Relaxed structures from a DFT study of SiH2(NHtBu)2 adsorbed on bare InP(110)

They can include metastable forms and reference structures, such as a clean host or a free molecule. Learned potentials proposed many of the starting structures, and made any amorphous part.

A slab (C8H22In30N2P30Si), relaxed in r2SCAN+rVV10 with the first 24 atoms held:
93
Lattice="12.4857 0 0 0 11.7716 0 0 0 33" pbc="T T F"
P 2.082 1.655 5
P 6.243 1.657 5.001
P 10.404 1.655 5
P 2.081 7.543 5.002
P 6.243 7.545 5.001
P 10.405 7.543 5.002
In 0 0.414 5.651
In 4.163 0.413 5.651
In 8.323 0.413 5.651
In 0 6.3 5.651
In 4.162 6.301 5.651
In 8.323 6.301 5.651
In 2.083 2.927 7.23
In 6.243 2.928 7.231
In 10.403 2.927 7.23
In 2.08 8.813 7.234
In 6.243 8.815 7.232
In 10.406 8.813 7.234
P 0 4.403 7.308
P 4.162 4.407 7.311
P 8.323 4.407 7.311
P 0 10.293 7.313
P 4.161 10.292 7.313
P 8.325 10.292 7.313
In 4.171 0.027 9.379
In 8.328 0.015 9.391
In 12.477 0.035 9.366
P 2.082 1.516 9.39
P 6.251 1.523 9.398
P 10.401 1.531 9.4
In 4.164 5.886 9.391
In 8.32 5.881 9.399
In 12.484 5.868 9.428
P 2.078 7.37 9.369
P 6.243 7.385 9.388
P 10.403 7.368 9.377
P 4.16 10.293 11.436
P 12.465 10.259 11.389
In 2.058 2.93 11.548
P 4.148 4.414 11.479
P 8.331 4.408 11.5
In 2.07 8.819 11.485
In 6.24 8.817 11.533
In 10.411 8.764 11.534
P 8.334 10.273 11.453
In 6.236 2.945 11.557
In 10.434 2.95 11.565
P 0.013 4.452 11.559
In 12.453 0.327 13.069
In 4.154 0.391 13.112
In 8.295 0.391 13.107
In 4.136 6.323 13.137
In 8.334 6.327 13.14
In 0.063 6.177 13.468
P 2.029 1.569 13.745
P 2.1 7.663 13.726
P 6.224 1.644 13.784
P 10.404 1.59 13.755
P 6.24 7.555 13.772
P 10.42 7.559 13.775
H 2.797 4.407 14.301
H 0.21 3.853 14.953
H 10.318 5.199 15.311
N 0.488 4.74 15.388
Si 2.255 4.562 15.681
H 10.566 3.531 15.854
H 5.568 5.51 15.959
H 2.753 6.807 16.123
C 10.637 4.579 16.152
H 11.799 7.072 16.238
H 2.557 3.339 16.449
N 2.903 5.891 16.528
C 12.052 4.94 16.586
H 4.926 4.021 16.681
H 4.811 7.755 16.75
C 5.217 5.054 16.888
H 9.944 4.752 16.977
C 12.117 6.396 17.034
H 0.639 6.665 17.348
H 0.01 2.975 17.407
C 4.049 5.859 17.47
H 6.056 5.028 17.588
C 12.467 4.017 17.733
C 4.488 7.304 17.692
H 11.44 6.54 17.878
H 0.959 4.288 18.134
H 3.666 7.896 18.101
H 5.323 7.346 18.392
H 11.741 4.1 18.544
H 3.287 4.205 18.657
C 3.608 5.24 18.797
H 2.778 5.806 19.224
H 4.433 5.239 19.512

A slab (C8H22In30N2P30Si), relaxed in r2SCAN+rVV10 with the first 24 atoms held:
93
Lattice="12.4857 0 0 0 11.7716 0 0 0 33" pbc="T T F"
P 2.082 1.655 5
P 6.243 1.657 5.001
P 10.404 1.655 5
P 2.081 7.543 5.002
P 6.243 7.545 5.001
P 10.405 7.543 5.002
In 0 0.414 5.651
In 4.163 0.413 5.651
In 8.323 0.413 5.651
In 0 6.3 5.651
In 4.162 6.301 5.651
In 8.323 6.301 5.651
In 2.083 2.927 7.23
In 6.243 2.928 7.231
In 10.403 2.927 7.23
In 2.08 8.813 7.234
In 6.243 8.815 7.232
In 10.406 8.813 7.234
P 0 4.403 7.308
P 4.162 4.407 7.311
P 8.323 4.407 7.311
P 0 10.293 7.313
P 4.161 10.292 7.313
P 8.325 10.292 7.313
In 4.157 0.004 9.39
P 2.078 1.5 9.389
P 6.244 1.488 9.368
P 10.402 1.486 9.378
In -0.001 5.893 9.389
In 4.151 5.907 9.381
In 8.331 5.922 9.363
P 2.073 7.407 9.401
P 6.238 7.4 9.392
P 10.412 7.41 9.396
In 0 11.768 9.403
In 8.322 11.759 9.429
P 4.167 4.388 11.431
P 8.338 4.385 11.391
P 12.474 4.372 11.446
In 2.082 2.915 11.547
In 6.266 2.918 11.5
In 10.386 2.881 11.539
In 6.253 8.829 11.539
P 4.168 10.31 11.48
P 12.472 10.297 11.506
In 2.083 8.835 11.558
In 10.374 8.831 11.553
P 8.31 10.335 11.554
In 4.203 0.453 13.141
In 8.343 6.221 13.075
In 0.014 6.26 13.095
In 4.152 6.256 13.097
In 12.467 0.439 13.158
In 8.269 0.275 13.477
P 6.24 1.783 13.748
P 6.265 7.458 13.737
P 10.402 7.474 13.747
P 2.084 1.656 13.79
P 10.378 1.68 13.78
P 2.085 7.509 13.772
H 5.506 10.491 14.296
H 8.032 9.58 14.758
H 10.49 9.947 15.196
N 7.861 10.413 15.328
H 2.912 9.676 15.749
Si 6.11 10.519 15.664
H 10.361 11.642 15.735
C 10.234 10.601 16.034
H 5.848 0.067 16.265
H 5.528 8.384 16.314
H 9.037 8.186 16.392
H 3.451 11.246 16.395
C 8.812 10.338 16.514
N 5.459 9.322 16.691
C 3.135 10.232 16.663
H 10.936 10.394 16.844
H 3.452 7.55 16.979
H 8.362 0.615 17.076
C 8.742 8.939 17.128
H 2.21 10.327 17.236
H 7.738 8.716 17.487
C 4.215 9.512 17.482
C 8.418 11.398 17.536
C 3.712 8.126 17.871
H 9.438 8.874 17.967
H 7.458 11.172 18.007
H 9.172 11.431 18.323
H 4.476 7.584 18.432
H 2.818 8.203 18.493
H 4.928 11.309 18.472
C 4.544 10.321 18.735
H 5.298 9.805 19.333
H 3.65 10.463 19.346

A slab (C8H22In30N2P30Si), relaxed in r2SCAN+rVV10 with the first 24 atoms held:
93
Lattice="12.4857 0 0 0 11.7716 0 0 0 33" pbc="T T F"
P 2.082 1.655 5
P 6.243 1.657 5.001
P 10.404 1.655 5
P 2.081 7.543 5.002
P 6.243 7.545 5.001
P 10.405 7.543 5.002
In 0 0.414 5.651
In 4.163 0.413 5.651
In 8.323 0.413 5.651
In 0 6.3 5.651
In 4.162 6.301 5.651
In 8.323 6.301 5.651
In 2.083 2.927 7.23
In 6.243 2.928 7.231
In 10.403 2.927 7.23
In 2.08 8.813 7.234
In 6.243 8.815 7.232
In 10.406 8.813 7.234
P 0 4.403 7.308
P 4.162 4.407 7.311
P 8.323 4.407 7.311
P 0 10.293 7.313
P 4.161 10.292 7.313
P 8.325 10.292 7.313
P 2.074 1.444 9.335
P 6.226 1.466 9.367
P 10.403 1.471 9.38
In 4.18 5.945 9.356
In 8.344 5.919 9.372
In 12.474 5.929 9.358
P 2.08 7.418 9.399
P 6.264 7.427 9.402
P 10.41 7.439 9.41
In 4.159 11.732 9.436
In 12.469 11.732 9.446
In 8.318 11.753 9.414
In 2.097 2.932 11.392
P 8.334 4.313 11.352
P 0.003 4.377 11.371
P 4.158 4.419 11.379
In 6.214 2.917 11.479
In 10.445 2.874 11.534
P 8.319 10.305 11.542
In 2.052 8.831 11.562
In 6.228 8.816 11.588
In 10.411 8.827 11.606
P 0.001 10.347 11.612
P 4.148 10.309 11.581
In 8.243 6.145 13.022
In 4.098 6.244 13.089
In 12.433 6.206 13.065
In 8.368 0.491 13.151
In 4.165 0.399 13.333
In 0.16 0.396 13.441
P 6.275 1.751 13.732
P 2.163 1.885 13.658
P 10.31 7.353 13.715
P 10.47 1.698 13.806
P 6.215 7.411 13.753
P 2.004 7.468 13.759
H 5.943 10.255 14.658
H 11.638 9.267 14.87
H 10.804 10.831 14.967
H 1.376 10.148 15.135
H 3.831 8.983 15.375
C 11.241 10.017 15.553
N 1 10.976 15.608
C 6.112 10.505 15.708
H 6.641 11.459 15.766
N 3.914 11.619 15.836
H 4.394 0.747 15.928
H 10.436 9.541 16.114
H 6.747 9.72 16.122
C 4.081 9.236 16.407
Si 2.274 0.085 16.479
H 1.979 1.524 16.517
C 12.33 10.518 16.479
C 4.801 10.572 16.479
H 11.563 0.77 16.634
H 4.723 8.443 16.794
H 0.637 8.524 16.782
H 3.161 9.238 16.997
C 11.816 11.705 17.289
C 0.268 9.358 17.385
H 10.91 11.408 17.82
C 5.123 10.95 17.928
H 2.271 11.362 17.873
H 5.601 0.16 17.972
H 0.049 0.274 18.038
H 11.892 9.005 17.954
H 1.042 9.649 18.095
H 5.818 10.221 18.349
H 4.233 10.967 18.556

A slab (C8H22In30N2P30Si), relaxed in r2SCAN+rVV10 with the first 24 atoms held:
93
Lattice="12.4857 0 0 0 11.7716 0 0 0 33" pbc="T T F"
P 2.082 1.655 5
P 6.243 1.657 5.001
P 10.404 1.655 5
P 2.081 7.543 5.002
P 6.243 7.545 5.001
P 10.405 7.543 5.002
In 0 0.414 5.651
In 4.163 0.413 5.651
In 8.323 0.413 5.651
In 0 6.3 5.651
In 4.162 6.301 5.651
In 8.323 6.301 5.651
In 2.083 2.927 7.23
In 6.243 2.928 7.231
In 10.403 2.927 7.23
In 2.08 8.813 7.234
In 6.243 8.815 7.232
In 10.406 8.813 7.234
P 0 4.403 7.308
P 4.162 4.407 7.311
P 8.323 4.407 7.311
P 0 10.293 7.313
P 4.161 10.292 7.313
P 8.325 10.292 7.313
In 4.161 -0.001 9.395
P 2.081 1.497 9.385
P 6.244 1.487 9.372
P 10.406 1.483 9.374
In 4.153 5.911 9.379
In 8.33 5.918 9.366
In 12.481 5.898 9.388
P 2.073 7.406 9.398
P 6.24 7.401 9.39
P 10.407 7.413 9.4
In 0.002 11.767 9.399
In 8.324 11.757 9.432
P 4.161 4.402 11.435
P 8.341 4.369 11.389
P 12.476 4.387 11.45
In 2.08 2.926 11.53
In 6.25 2.928 11.494
In 10.398 2.879 11.53
In 6.265 8.816 11.548
P 4.175 10.301 11.486
P 12.478 10.291 11.497
In 2.088 8.83 11.557
In 10.374 8.834 11.563
P 8.31 10.338 11.559
In 4.181 0.438 13.149
In 12.475 0.44 13.134
In 8.354 6.21 13.065
In 0.026 6.275 13.105
In 4.166 6.273 13.108
In 8.266 0.285 13.474
P 6.225 1.768 13.737
P 6.291 7.449 13.739
P 2.077 1.672 13.772
P 10.391 1.673 13.768
P 2.097 7.528 13.782
P 10.402 7.474 13.753
H 5.577 10.323 14.302
H 8.163 9.729 14.949
H 10.533 11.056 15.299
N 7.88 10.614 15.384
Si 6.108 10.421 15.688
H 10.287 9.4 15.876
H 5.564 0.866 16.122
H 9.099 1.175 16.215
C 10.216 10.454 16.153
H 5.84 9.169 16.411
N 5.433 11.723 16.547
H 2.726 0.13 16.584
C 8.801 10.824 16.578
H 3.454 1.706 16.887
C 8.741 0.514 17.007
H 10.91 10.645 16.974
C 3.257 0.726 17.328
H 7.728 0.805 17.278
H 8.346 8.87 17.424
H 3.733 9.808 17.547
C 4.561 0.038 17.736
C 8.382 9.917 17.736
H 9.387 0.66 17.875
H 7.404 10.196 18.133
H 2.604 0.867 18.192
C 4.246 10.425 18.288
H 5.521 1.861 18.419
H 9.106 10.006 18.548
H 5.147 9.899 18.609
C 5.265 0.873 18.81
H 6.186 0.386 19.137
H 3.591 10.527 19.154
H 4.619 1.009 19.679
